Relaxed point defects in Li2SnMgSe4 (I-4)

Each is one defect in a periodic cell, named by the atoms that it adds and removes. Nearby atoms may have rearranged, and its site needn't be the most stable one. Unless it was free, the lattice is the bulk crystal's, which may come from another functional.

Se in place of one Li atom (Li11Mg6Se25Sn6, charge +1), loosely relaxed in r2SCAN+rVV10:
48
Lattice="2.9726 -8.9179 -5.7496 2.9726 8.9179 -5.7496 8.9179 -2.9726 5.7496" pbc="T T T"
Li 6.034 -2.983 -8.599
Se 4.522 -4.409 -7.207
Se 7.397 -1.431 -7.242
Se 4.521 1.521 -7.217
Li 8.917 -2.927 -5.844
Sn 5.932 -0.003 -5.751
Li 8.886 2.971 -5.752
Sn 6.014 -5.863 -5.717
Li 2.981 -2.969 -5.741
Sn 11.792 0.141 -5.692
Sn 6.047 5.839 -5.659
Se 4.497 -7.304 -4.368
Se 13.218 -4.647 -4.359
Se 7.521 -4.385 -4.324
Se 10.378 -1.455 -4.347
Se 4.451 -1.448 -4.282
Se 7.427 1.449 -4.312
Se 4.426 4.455 -4.316
Mg 5.905 -8.834 -2.927
Li 3.004 -5.95 -2.921
Li 8.915 -5.886 -2.883
Mg 5.982 -2.952 -2.881
Mg 11.871 -2.86 -2.852
Li 8.874 -0.045 -2.916
Mg 5.893 2.911 -2.902
Mg 11.801 2.959 -2.859
Li 8.911 5.821 -2.896
Li 3.012 0.05 -2.844
Se 10.164 -10.286 -1.532
Se 7.427 -7.351 -1.482
Se 4.455 -4.474 -1.482
Se 10.429 -4.447 -1.478
Se 1.619 -1.639 -1.468
Se 10.336 1.403 -1.461
Se 7.42 4.4 -1.482
Se 7.467 -1.472 -1.421
Se 4.446 1.484 -1.394
Se 11.326 5.41 -0.461
Sn 8.711 2.75 -0.088
Sn 8.943 -2.979 -0.024
Li 5.888 -0.084 0.031
Li 11.882 -0.048 -0.009
Se 7.442 -4.443 1.4
Se 10.386 -7.429 1.484
Se 4.45 -1.56 1.537
Se 10.423 -1.546 1.469
Se 7.352 1.409 1.533
Mg 9.003 -0.009 2.91

Se in place of one Li atom (Li11Mg6Se25Sn6, charge -1), loosely relaxed in r2SCAN+rVV10:
48
Lattice="2.9726 -8.9179 -5.7496 2.9726 8.9179 -5.7496 8.9179 -2.9726 5.7496" pbc="T T T"
Li 5.914 -2.908 -8.719
Se 4.395 2.447 -8.148
Se 4.529 -4.437 -7.303
Se 7.483 -1.515 -7.323
Se 4.166 0.852 -6.348
Li 8.927 -3.045 -5.937
Li 3.058 -2.883 -5.87
Li 3.002 -8.834 -5.795
Sn 5.937 -5.962 -5.82
Li 3.075 3.083 -5.771
Sn 6.255 -0.257 -5.521
Se 10.244 -1.452 -4.507
Se 7.496 -4.506 -4.431
Se 4.38 -7.22 -4.316
Se 13.345 -4.363 -4.326
Se 4.522 4.558 -4.299
Se 7.614 1.399 -4.183
Se 4.626 -1.684 -4.146
Mg 5.885 -8.818 -3.039
Mg 11.914 -2.67 -2.979
Li 3.022 -0.064 -2.987
Mg 5.961 2.932 -2.956
Li 8.938 -5.905 -2.941
Li 9.059 -0.066 -2.765
Mg 6.041 -3.236 -2.749
Se 7.402 -7.36 -1.585
Se 10.388 -4.369 -1.574
Se 7.49 4.459 -1.577
Se 10.316 -10.374 -1.517
Se 4.364 -4.607 -1.464
Se 7.477 -1.552 -1.457
Se 1.548 -1.493 -1.491
Se 4.424 1.468 -1.545
Se 10.419 1.532 -1.379
Sn 8.81 -8.874 -0.12
Sn 3.057 -2.989 -0.08
Li 5.963 0.02 -0.093
Li 5.942 -5.957 -0.015
Sn 8.953 -3.001 0.001
Sn 8.928 3.057 -0.034
Se 10.371 -7.43 1.243
Se 7.463 -4.472 1.436
Se 4.47 -1.449 1.377
Se 7.426 1.567 1.375
Se 10.348 -1.501 1.483
Mg 8.98 -6.008 2.845
Li 5.956 -2.944 2.763
Mg 8.864 0.051 2.849

Se in place of one Li atom (Li11Mg6Se25Sn6, charge -3), loosely relaxed in r2SCAN+rVV10:
48
Lattice="2.9726 -8.9179 -5.7496 2.9726 8.9179 -5.7496 8.9179 -2.9726 5.7496" pbc="T T T"
Li 6.081 -2.805 -8.567
Se 5.238 1.676 -8.362
Se 4.555 -4.46 -7.329
Se 7.799 -1.709 -7.208
Se 3.649 1.587 -6.549
Sn 5.997 -5.994 -5.861
Li 3.055 -2.879 -5.87
Sn 5.993 0.039 -5.899
Li 14.807 -2.968 -5.664
Li 8.889 2.954 -5.734
Li 8.96 -2.966 -5.526
Se 4.606 -7.492 -4.413
Se 7.424 -4.567 -4.3
Se 13.328 -4.516 -4.264
Se 10.421 -1.355 -4.267
Se 4.556 4.687 -4.265
Se 4.432 -1.625 -4.223
Se 7.561 1.565 -4.171
Mg 6.04 -9.02 -2.908
Li 8.947 -6.011 -2.932
Mg 5.851 -3.108 -2.874
Mg 12.026 -2.769 -2.879
Li 3.017 -0.1 -2.948
Mg 6.069 3.12 -2.947
Li 8.965 0.076 -2.835
Se 4.501 1.546 -1.663
Se 10.397 -4.434 -1.604
Se 7.509 -1.58 -1.564
Se 7.456 -7.407 -1.501
Se 10.347 -10.375 -1.414
Se 4.366 -4.57 -1.44
Se 1.475 -1.439 -1.442
Se 10.483 1.462 -1.398
Se 7.383 4.671 -1.384
Li 6.024 0.045 -0.245
Sn 8.941 -3.033 -0.052
Sn 3.068 -2.914 -0.093
Sn 8.919 3.041 -0.125
Sn 8.932 -8.811 0.043
Li 11.643 0.422 0.475
Se 10.48 -7.282 1.293
Se 4.625 -1.415 1.268
Se 7.418 1.497 1.329
Se 7.44 -4.45 1.449
Se 10.287 -1.566 1.559
Mg 8.985 -5.982 2.845
Li 5.925 -2.916 2.829
Mg 8.818 0.038 2.88

Se in place of one Li atom (Li11Mg6Se25Sn6, charge +2, atomic moments summing to 0.6 μB), relaxed in r2SCAN+rVV10:
48
Lattice="2.9726 -8.9179 -5.7496 2.9726 8.9179 -5.7496 8.9179 -2.9726 5.7496" pbc="T T T"
Li 6.029 -3.001 -8.604
Mg 8.875 -0.022 -8.635
Li 5.888 2.984 -8.65
Se 4.485 -4.42 -7.228
Se 7.371 -1.478 -7.209
Se 4.509 1.513 -7.204
Sn 5.996 -5.881 -5.814
Li 8.88 -2.98 -5.804
Li 8.895 2.971 -5.756
Sn 5.923 -0.004 -5.737
Sn 11.744 0.145 -5.692
Sn 6.063 5.792 -5.638
Se 4.461 -7.339 -4.346
Se 13.282 -4.566 -4.348
Se 7.434 -4.466 -4.298
Se 4.434 -1.457 -4.292
Se 10.35 -1.458 -4.347
Se 7.438 1.444 -4.32
Se 4.429 4.433 -4.297
Li 8.921 -5.892 -2.89
Mg 5.956 -2.933 -2.874
Li 2.999 0.026 -2.874
Li 8.868 -0.04 -2.904
Mg 5.912 2.893 -2.899
Mg 11.831 2.94 -2.906
Li 8.907 5.856 -2.904
Mg 11.835 -2.841 -2.827
Se 10.201 -10.276 -1.49
Se 7.413 -7.372 -1.529
Se 4.443 -4.494 -1.505
Se 10.402 -4.453 -1.486
Se 10.374 1.411 -1.473
Se 7.424 4.424 -1.491
Se 1.615 -1.639 -1.426
Se 7.464 -1.477 -1.422
Se 4.435 1.445 -1.413
Se 11.559 5.629 -0.272
Sn 8.774 2.803 -0.144
Li 11.893 -5.918 -0.018
Sn 8.932 -2.983 -0.02
Li 5.931 -0.056 0.035
Li 11.882 -0.061 0.004
Se 10.393 -7.43 1.432
Se 7.436 -4.439 1.426
Se 4.464 -1.551 1.504
Se 10.417 -1.56 1.464
Se 7.408 1.496 1.498
Mg 8.991 0.001 2.844

Se in place of one Li atom (Li11Mg6Se25Sn6, charge -2, atomic moments summing to 0.7 μB), loosely relaxed in r2SCAN+rVV10:
48
Lattice="2.9726 -8.9179 -5.7496 2.9726 8.9179 -5.7496 8.9179 -2.9726 5.7496" pbc="T T T"
Li 6.036 -2.811 -8.572
Se 5.317 1.562 -8.077
Se 4.555 -4.472 -7.316
Se 7.702 -1.625 -7.196
Se 3.575 1.539 -6.369
Sn 6.002 -5.999 -5.859
Sn 6.062 0.048 -5.881
Li 2.974 -8.895 -5.729
Li 8.995 -2.976 -5.615
Se 4.579 -7.441 -4.39
Se 4.493 -1.611 -4.351
Se 7.457 -4.569 -4.346
Se 13.342 -4.431 -4.26
Se 7.57 1.573 -4.282
Se 4.582 4.725 -4.258
Se 10.435 -1.395 -4.248
Li 3.047 -0.083 -3.033
Mg 6.036 3.065 -2.978
Mg 6.032 -8.986 -2.933
Li 8.925 -6.006 -2.925
Mg 5.909 -3.082 -2.93
Li 8.95 0.071 -2.863
Mg 11.982 -2.792 -2.758
Se 7.496 -1.553 -1.565
Se 4.488 1.514 -1.648
Se 7.478 -7.431 -1.481
Se 4.343 -4.495 -1.53
Se 10.371 -4.485 -1.546
Se 1.526 -1.415 -1.486
Se 10.343 -10.388 -1.427
Se 10.394 1.573 -1.424
Se 7.433 4.582 -1.434
Li 6.018 0.044 -0.206
Li 11.905 -5.972 -0.061
Li 5.917 -5.902 -0.094
Sn 8.918 -3.02 -0.065
Sn 3.079 -2.889 -0.107
Sn 8.927 -8.853 0.049
Sn 8.916 3.081 -0.035
Li 11.616 0.534 0.436
Se 4.621 -1.43 1.301
Se 7.43 1.521 1.347
Se 10.48 -7.467 1.43
Se 7.44 -4.469 1.404
Se 10.266 -1.555 1.529
Mg 9.002 -5.954 2.825
Li 5.961 -2.95 2.815
Mg 8.822 0.038 2.894

Se in place of one Mg atom (Li12Mg5Se25Sn6, charge +2), relaxed in r2SCAN+rVV10:
48
Lattice="2.9726 -8.9179 -5.7496 2.9726 8.9179 -5.7496 8.9179 -2.9726 5.7496" pbc="T T T"
Li 5.899 -2.921 -8.588
Se 4.468 -4.454 -7.242
Se 7.4 -1.455 -7.221
Se 4.476 1.489 -7.244
Li 8.821 -2.941 -5.757
Sn 5.837 -0.062 -5.816
Sn 5.885 -5.851 -5.713
Sn 11.857 -0.008 -5.739
Se 4.456 -7.414 -4.359
Se 4.437 4.543 -4.366
Se 7.467 -4.501 -4.303
Se 13.349 -4.477 -4.334
Se 4.45 -1.496 -4.295
Se 10.346 -1.486 -4.34
Se 7.441 1.423 -4.329
Li 2.948 -0.023 -2.967
Mg 5.947 -8.866 -2.883
Li 2.981 -5.968 -2.909
Mg 5.983 -2.981 -2.874
Mg 11.827 -2.982 -2.891
Se 5.935 2.944 -2.889
Li 8.895 -5.958 -2.82
Li 8.969 -0.058 -2.807
Se 4.437 -4.482 -1.478
Se 1.528 -1.462 -1.456
Se 10.417 1.468 -1.453
Se 10.291 -10.447 -1.448
Se 7.419 -7.415 -1.405
Se 10.373 -4.482 -1.438
Se 7.478 -1.501 -1.447
Se 4.426 1.463 -1.415
Se 7.459 4.393 -1.445
Sn 3.057 -2.908 -0.081
Li 11.851 -5.98 -0.001
Li 6.001 -5.839 -0.011
Sn 8.934 -2.984 0.006
Li 6.051 -0.067 0.029
Li 11.847 -0.1 -0.035
Sn 8.973 2.836 0.073
Se 4.461 -1.478 1.443
Se 10.4 -7.506 1.455
Se 7.449 -4.421 1.477
Se 10.392 -1.509 1.458
Se 7.397 1.495 1.493
Li 5.942 -2.957 2.784
Mg 8.955 -5.945 2.854
Mg 8.873 -0.066 2.91
Li 8.885 -2.966 5.704

Se in place of one Mg atom (Li12Mg5Se25Sn6, charge -2), loosely relaxed in r2SCAN+rVV10:
48
Lattice="2.9726 -8.9179 -5.7496 2.9726 8.9179 -5.7496 8.9179 -2.9726 5.7496" pbc="T T T"
Li 6.055 -3.096 -8.78
Li 5.779 3.092 -8.407
Se 7.454 -1.522 -7.378
Se 4.389 -4.316 -7.263
Se 4.424 1.438 -7.129
Li 9.006 -3.05 -5.962
Sn 6.048 -0.065 -5.845
Sn 5.918 5.966 -5.69
Li 3.114 3.03 -5.577
Sn 5.675 -5.666 -5.535
Se 4.483 -1.601 -4.527
Se 10.429 -1.508 -4.369
Se 7.484 1.383 -4.427
Se 13.479 -4.48 -4.348
Se 7.421 -4.314 -4.276
Se 4.757 4.377 -4.187
Se 4.268 -7.235 -4.05
Li 3.267 0.049 -3.063
Mg 5.978 -8.866 -2.997
Li 8.874 -5.915 -2.964
Mg 11.962 -2.996 -2.931
Li 8.981 0.038 -2.933
Mg 11.866 2.986 -2.862
Li 8.891 5.935 -2.853
Mg 5.944 -2.795 -2.827
Se 5.396 1.416 -2.461
Se 7.481 4.329 -1.608
Se 10.41 -10.382 -1.471
Se 7.471 -7.411 -1.482
Se 10.338 -4.427 -1.535
Se 4.446 -4.346 -1.481
Se 1.573 -1.495 -1.541
Se 7.516 -1.374 -1.408
Se 10.463 1.453 -1.394
Se 3.671 1.195 -0.774
Li 5.983 0.256 -0.168
Li 11.755 -5.923 -0.097
Sn 8.945 3.068 -0.103
Sn 8.914 -8.917 -0.038
Li 5.888 -5.894 -0.046
Sn 8.939 -2.934 -0.022
Li 0.13 0.061 -0.018
Se 10.371 -7.441 1.423
Se 7.444 -4.403 1.419
Se 4.549 -1.478 1.407
Se 7.479 1.603 1.417
Se 10.426 -1.526 1.476
Mg 8.917 0.032 2.821

Se in place of one Mg atom (Li12Mg5Se25Sn6, charge +1, atomic moments summing to 0.6 μB), loosely relaxed in r2SCAN+rVV10:
48
Lattice="2.9726 -8.9179 -5.7496 2.9726 8.9179 -5.7496 8.9179 -2.9726 5.7496" pbc="T T T"
Li 5.957 -3.034 -8.637
Li 5.909 2.984 -8.633
Se 7.387 -1.505 -7.263
Se 4.463 1.484 -7.257
Se 4.439 -4.438 -7.2
Sn 5.908 -0.022 -5.85
Sn 11.862 -0.019 -5.765
Sn 5.828 -5.851 -5.656
Li 8.78 -2.94 -5.734
Se 7.576 1.406 -4.509
Se 10.378 -1.519 -4.351
Se 4.396 -7.41 -4.291
Se 7.411 -4.478 -4.258
Se 13.407 -4.507 -4.295
Se 4.47 -1.415 -4.316
Se 4.464 4.465 -4.349
Mg 5.934 -8.909 -2.901
Li 8.907 -5.944 -2.855
Mg 11.864 -3.005 -2.896
Mg 5.944 -2.91 -2.86
Li 2.974 0.034 -2.944
Li 8.943 -0.036 -2.913
Se 6.209 2.635 -2.561
Se 10.305 -10.464 -1.463
Se 7.451 -7.444 -1.472
Se 4.393 -4.419 -1.52
Se 1.517 -1.439 -1.498
Se 7.473 -1.437 -1.451
Se 10.385 1.481 -1.494
Se 10.357 -4.46 -1.444
Se 7.457 4.424 -1.371
Se 4.342 1.436 -1.255
Li 5.992 -5.82 -0.14
Li 11.851 -5.926 0.025
Sn 2.941 -2.959 -0.047
Sn 8.924 -2.942 -0.009
Li 11.894 -0.032 -0.044
Li 5.998 -0.061 0.078
Sn 9 2.865 0.08
Se 10.372 -7.485 1.435
Se 7.426 -4.412 1.416
Se 4.421 -1.522 1.428
Se 10.4 -1.475 1.442
Se 7.425 1.507 1.493
Mg 8.922 -5.915 2.838
Li 5.908 -2.978 2.775
Mg 8.883 -0.051 2.917
Li 8.898 -2.983 5.71

Se in place of one Mg atom (Li12Mg5Se25Sn6, charge -1, atomic moments summing to 0.6 μB), loosely relaxed in r2SCAN+rVV10:
48
Lattice="2.9726 -8.9179 -5.7496 2.9726 8.9179 -5.7496 8.9179 -2.9726 5.7496" pbc="T T T"
Li 5.966 -3.079 -8.793
Li 5.823 3.053 -8.501
Se 7.369 -1.52 -7.366
Se 4.395 -4.344 -7.192
Se 4.423 1.48 -7.18
Li 8.886 -3.074 -5.968
Sn 6.031 0.014 -5.856
Li 2.941 -2.894 -5.687
Sn 5.882 5.986 -5.717
Sn 5.725 -5.755 -5.575
Li 3.095 3.07 -5.643
Se 7.649 1.421 -4.543
Se 13.396 -4.497 -4.374
Se 10.39 -1.555 -4.419
Se 7.394 -4.363 -4.275
Se 4.51 -1.362 -4.334
Se 4.302 -7.313 -4.152
Se 4.682 4.442 -4.229
Mg 5.955 -8.904 -2.966
Li 8.995 -0.005 -2.973
Li 8.896 -5.891 -2.917
Mg 11.916 -2.993 -2.93
Li 3.017 0.073 -2.874
Mg 11.862 2.979 -2.877
Li 8.813 5.85 -2.897
Mg 5.964 -2.81 -2.826
Se 5.863 1.709 -2.474
Se 7.352 4.192 -1.605
Se 10.333 -10.431 -1.502
Se 7.465 -7.421 -1.515
Se 10.393 -4.452 -1.455
Se 4.392 -4.318 -1.528
Se 1.499 -1.45 -1.511
Se 7.571 -1.412 -1.419
Se 10.427 1.444 -1.438
Se 4.024 1.264 -0.876
Li 5.951 -5.794 -0.161
Sn 8.884 -8.933 -0.052
Sn 8.912 2.971 -0.073
Sn 8.981 -2.939 0.015
Li 6.09 0.083 -0.023
Se 10.352 -7.469 1.42
Se 7.448 -4.405 1.411
Se 4.508 -1.508 1.419
Se 10.439 -1.457 1.477
Se 7.461 1.572 1.482
Mg 8.9 0.013 2.888
Li 8.929 -2.935 5.721

Li in place of one Se atom (Li13Mg6Se23Sn6, charge +3), relaxed in r2SCAN+rVV10:
48
Lattice="2.9726 -8.9179 -5.7496 2.9726 8.9179 -5.7496 8.9179 -2.9726 5.7496" pbc="T T T"
Li 5.278 1.293 -10.078
Li 6.012 -2.996 -8.968
Mg 9.234 -0.366 -8.099
Se 4.634 1.23 -7.434
Li 5.36 3.543 -7.386
Se 4.499 -4.303 -7.288
Se 7.4 -1.753 -7.19
Sn 6.404 -5.41 -6.203
Sn 6.012 -0.134 -5.777
Li 9.043 -3.029 -5.655
Li 2.995 -2.985 -5.625
Sn 11.9 0.067 -5.586
Se 4.567 4.425 -4.603
Se 13.355 -4.438 -4.404
Se 7.518 1.349 -4.407
Se 4.464 -1.428 -4.277
Se 7.488 -4.524 -4.185
Se 10.432 -1.473 -4.223
Mg 6.103 3.004 -3.112
Li 8.984 -6.079 -2.852
Mg 5.986 -2.868 -2.862
Li 3.011 0.099 -2.942
Mg 11.749 -3.188 -2.825
Li 8.96 0.009 -2.842
Se 4.522 1.61 -1.574
Se 10.452 1.569 -1.559
Se 1.664 -1.396 -1.482
Se 7.479 4.498 -1.526
Se 4.591 -4.355 -1.36
Se 7.528 -1.459 -1.428
Se 10.492 -10.278 -1.274
Se 7.497 -7.374 -1.295
Se 10.299 -4.592 -1.324
Li 11.192 5.174 -0.947
Li 11.805 -0.147 -0.237
Li 6.06 0.117 -0.079
Sn 8.913 2.946 -0.097
Sn 3.127 -2.804 0.018
Sn 8.919 -2.957 0.056
Li 6.017 -5.833 0.173
Se 10.483 -1.477 1.391
Se 4.54 -1.272 1.447
Se 7.503 1.518 1.432
Se 10.657 -7.678 1.619
Se 7.537 -4.35 1.665
Mg 9.163 -5.956 2.81
Mg 9.001 -0.016 2.828
Li 5.98 -2.787 2.892

Li in place of one Se atom (Li13Mg6Se23Sn6, charge -1), relaxed in r2SCAN+rVV10:
48
Lattice="2.9726 -8.9179 -5.7496 2.9726 8.9179 -5.7496 8.9179 -2.9726 5.7496" pbc="T T T"
Li 5.986 -3.196 -8.468
Li 5.645 3.369 -8.116
Se 7.399 -1.356 -7.411
Se 4.483 1.409 -7.259
Se 4.544 -4.692 -7.047
Li 9.004 -2.889 -5.959
Li 3.037 -2.975 -5.77
Sn 5.976 -0.027 -5.765
Li 3.055 2.963 -5.767
Li 3.006 -5.974 -5.529
Li 8.859 3.037 -5.483
Sn 5.966 -6.34 -5.414
Se 7.563 -4.447 -4.593
Se 10.415 -1.437 -4.425
Se 4.557 -1.548 -4.31
Se 4.55 4.477 -4.303
Se 7.422 1.391 -4.24
Se 13.262 -4.758 -4.071
Mg 5.946 -8.674 -2.965
Li 8.834 -5.887 -2.982
Mg 6.141 -3.124 -2.971
Mg 11.778 -2.964 -2.971
Li 3.067 -0.053 -2.867
Li 8.999 -0.089 -2.906
Mg 5.941 2.931 -2.814
Se 6.956 -6.875 -1.652
Se 10.397 -4.538 -1.482
Se 7.508 -1.545 -1.458
Se 10.443 1.46 -1.45
Se 7.598 4.371 -1.477
Se 4.623 -4.474 -1.356
Se 4.512 1.394 -1.43
Se 1.549 -1.357 -1.29
Se 10.831 -10.643 -1.223
Sn 8.795 -8.764 -0.365
Sn 8.977 -3.032 -0.027
Sn 3.108 -2.92 0.029
Li 5.973 -0.106 -0.011
Sn 8.881 2.799 0.057
Li 11.684 5.423 0.157
Se 10.552 -1.587 1.357
Se 10.442 -7.407 1.507
Se 7.499 -4.391 1.533
Se 7.426 1.324 1.539
Se 4.514 -1.449 1.627
Mg 9.065 -0.196 2.885
Mg 9.022 -5.866 2.959
Li 6.159 -2.888 3.053

Mg in place of one Se atom (Li12Mg7Se23Sn6, charge +4), loosely relaxed in r2SCAN+rVV10:
48
Lattice="2.9726 -8.9179 -5.7496 2.9726 8.9179 -5.7496 8.9179 -2.9726 5.7496" pbc="T T T"
Li 6.078 -2.992 -8.965
Mg 9.16 -0.303 -8.314
Se 4.568 1.177 -7.375
Se 4.561 -4.277 -7.285
Li 5.26 3.519 -7.266
Se 7.479 -1.734 -7.208
Sn 6.477 -5.362 -6.21
Sn 6.1 -0.153 -5.762
Li 3.094 -3.016 -5.566
Li 9.153 -2.938 -5.649
Se 4.61 4.391 -4.599
Se 13.38 -4.403 -4.38
Se 7.611 1.325 -4.395
Mg 13.522 -1.68 -4.31
Se 4.523 -1.404 -4.27
Se 7.565 -4.425 -4.216
Se 10.695 -1.46 -4.233
Mg 6.147 2.958 -3.107
Li 8.981 -6.039 -2.946
Mg 6.009 -2.872 -2.851
Li 3.064 0.08 -2.893
Li 9.067 -0.07 -2.842
Mg 11.722 -3.401 -2.629
Se 7.336 -7.259 -1.466
Se 4.522 -4.389 -1.472
Se 1.653 -1.396 -1.487
Se 4.556 1.614 -1.546
Se 10.48 1.564 -1.528
Se 7.481 4.499 -1.518
Se 7.589 -1.493 -1.425
Se 10.436 -10.206 -1.271
Se 10.229 -4.739 -1.193
Li 11.162 5.175 -1.03
Li 11.732 -0.105 -0.107
Li 6.132 0.121 -0.095
Sn 8.91 2.949 -0.112
Sn 8.811 -8.625 -0.014
Sn 3.134 -2.828 -0.029
Li 5.94 -5.759 0.143
Sn 8.899 -2.993 0.116
Se 4.582 -1.303 1.373
Se 10.488 -1.55 1.452
Se 7.563 1.521 1.46
Se 10.621 -7.723 1.566
Se 7.489 -4.382 1.709
Mg 9.169 -5.965 2.819
Li 5.937 -2.788 2.894
Mg 9.08 -0.003 2.857

Mg in place of one Se atom (Li12Mg7Se23Sn6, charge -2), loosely relaxed in r2SCAN+rVV10:
48
Lattice="2.9726 -8.9179 -5.7496 2.9726 8.9179 -5.7496 8.9179 -2.9726 5.7496" pbc="T T T"
Li 5.903 -3.198 -8.389
Li 5.874 3.021 -8.176
Se 7.331 -1.343 -7.401
Se 4.373 1.404 -7.085
Se 4.517 -4.796 -6.935
Li 9.073 -2.713 -6.032
Li 3.055 -3.055 -5.706
Sn 5.941 -0.078 -5.732
Li 2.989 3.013 -5.705
Li 8.901 3.017 -5.688
Sn 6.391 -6.317 -5.358
Mg 3.241 -6.471 -5.277
Se 7.764 -4.179 -4.54
Se 10.484 -1.386 -4.416
Se 7.507 1.379 -4.352
Se 4.506 4.509 -4.286
Se 13.291 -4.712 -4.155
Se 4.534 -1.582 -4.248
Mg 5.104 -8.352 -3.377
Mg 11.819 -2.959 -2.958
Mg 6.049 2.947 -2.959
Li 8.757 -5.812 -2.925
Mg 6.152 -3.115 -2.92
Li 8.949 -0.126 -2.902
Li 3.087 -0.029 -2.855
Se 6.723 -6.954 -1.968
Se 4.705 1.371 -1.604
Se 7.592 4.445 -1.55
Se 10.378 1.455 -1.452
Se 10.579 -10.518 -1.374
Se 10.424 -4.546 -1.43
Se 7.49 -1.541 -1.354
Se 1.486 -1.388 -1.396
Se 4.522 -4.384 -1.331
Sn 8.733 -8.587 -0.352
Sn 9.003 -3.038 0.015
Li 5.9 -0.092 0.045
Sn 8.848 2.881 0.013
Sn 3.011 -2.844 0.051
Li 11.678 5.577 0.079
Se 10.497 -1.556 1.435
Se 7.51 -4.469 1.493
Se 7.374 1.436 1.513
Se 10.57 -7.525 1.588
Se 4.183 -1.241 1.622
Li 6.007 -2.821 2.808
Mg 9.032 -5.98 2.929
Mg 8.988 -0.077 2.864

Mg in place of one Se atom (Li12Mg7Se23Sn6, charge +3, atomic moments summing to 0.6 μB), loosely relaxed in r2SCAN+rVV10:
48
Lattice="2.9726 -8.9179 -5.7496 2.9726 8.9179 -5.7496 8.9179 -2.9726 5.7496" pbc="T T T"
Li 5.998 -3.008 -8.95
Mg 9.141 -0.252 -8.353
Se 4.541 1.184 -7.362
Se 4.5 -4.233 -7.294
Li 5.289 3.513 -7.322
Se 7.484 -1.708 -7.22
Sn 6.818 -5.041 -6.576
Sn 6.101 -0.151 -5.763
Li 3.151 -3.059 -5.552
Li 9.065 -3.022 -5.529
Se 4.629 4.381 -4.562
Se 13.388 -4.369 -4.412
Se 7.656 1.329 -4.438
Mg 13.479 -1.654 -4.314
Se 4.549 -1.407 -4.268
Se 7.461 -4.561 -4.164
Se 10.666 -1.471 -4.219
Mg 6.116 2.828 -3.071
Li 9.041 -5.978 -2.954
Mg 6.063 -2.9 -2.887
Li 3.087 0.077 -2.894
Li 9.034 -0.076 -2.813
Mg 11.735 -3.435 -2.622
Se 7.369 -7.231 -1.509
Se 4.534 -4.374 -1.47
Se 1.662 -1.433 -1.499
Se 4.547 1.523 -1.542
Se 10.481 1.543 -1.505
Se 7.445 4.458 -1.502
Se 7.553 -1.486 -1.382
Se 10.39 -10.199 -1.286
Se 10.254 -4.729 -1.13
Li 11.216 5.228 -1.031
Li 11.756 -0.116 -0.068
Li 6.08 0.154 -0.084
Sn 8.906 2.946 -0.106
Sn 8.767 -8.634 -0.021
Sn 3.135 -2.845 -0.009
Li 5.962 -5.748 0.11
Sn 8.899 -2.972 0.135
Se 4.58 -1.327 1.393
Se 7.558 1.518 1.449
Se 10.469 -1.541 1.493
Se 10.58 -7.731 1.554
Se 7.484 -4.381 1.721
Mg 9.147 -5.981 2.829
Li 5.901 -2.821 2.923
Mg 9.092 0.051 2.902

Mg in place of one Se atom (Li12Mg7Se23Sn6, charge +1, atomic moments summing to 0.7 μB), relaxed in r2SCAN+rVV10:
48
Lattice="2.9726 -8.9179 -5.7496 2.9726 8.9179 -5.7496 8.9179 -2.9726 5.7496" pbc="T T T"
Li 5.923 -3.077 -8.644
Mg 8.912 -0.072 -8.534
Li 5.617 3.321 -8.007
Se 7.315 -1.5 -7.27
Se 4.458 1.365 -7.238
Se 4.524 -4.568 -7.15
Li 8.918 -3.011 -5.898
Li 3.092 -2.84 -5.788
Sn 5.952 -0.019 -5.712
Sn 11.59 0.128 -5.745
Mg 3.109 -5.967 -5.597
Li 8.898 3.006 -5.647
Sn 5.978 -6.26 -5.45
Se 7.501 -4.468 -4.433
Se 10.245 -1.562 -4.292
Se 7.441 1.441 -4.286
Se 4.499 4.469 -4.344
Se 13.311 -4.606 -4.25
Se 4.518 -1.482 -4.247
Li 8.898 -5.907 -2.968
Mg 6.085 -3.014 -2.917
Mg 11.783 -3.039 -2.92
Li 3.073 0.023 -2.86
Mg 5.962 2.978 -2.852
Li 8.905 -0.036 -2.842
Se 7.202 -7.203 -1.642
Se 10.437 1.48 -1.493
Se 7.567 4.477 -1.533
Se 10.529 -10.311 -1.352
Se 10.369 -4.558 -1.449
Se 4.547 -4.397 -1.365
Se 7.493 -1.52 -1.403
Se 1.62 -1.406 -1.375
Se 4.485 1.486 -1.437
Li 11.525 5.489 -0.269
Li 5.96 -0.017 -0.074
Sn 8.896 2.91 -0.053
Sn 8.975 -3.017 -0.01
Li 11.911 -0.047 -0.048
Sn 3.053 -2.932 0.072
Se 10.503 -1.569 1.411
Se 7.402 1.477 1.396
Se 10.56 -7.428 1.514
Se 7.522 -4.455 1.5
Se 4.502 -1.43 1.505
Mg 9.01 0.013 2.693
Li 6.082 -2.927 2.862
Mg 9.036 -5.884 2.955
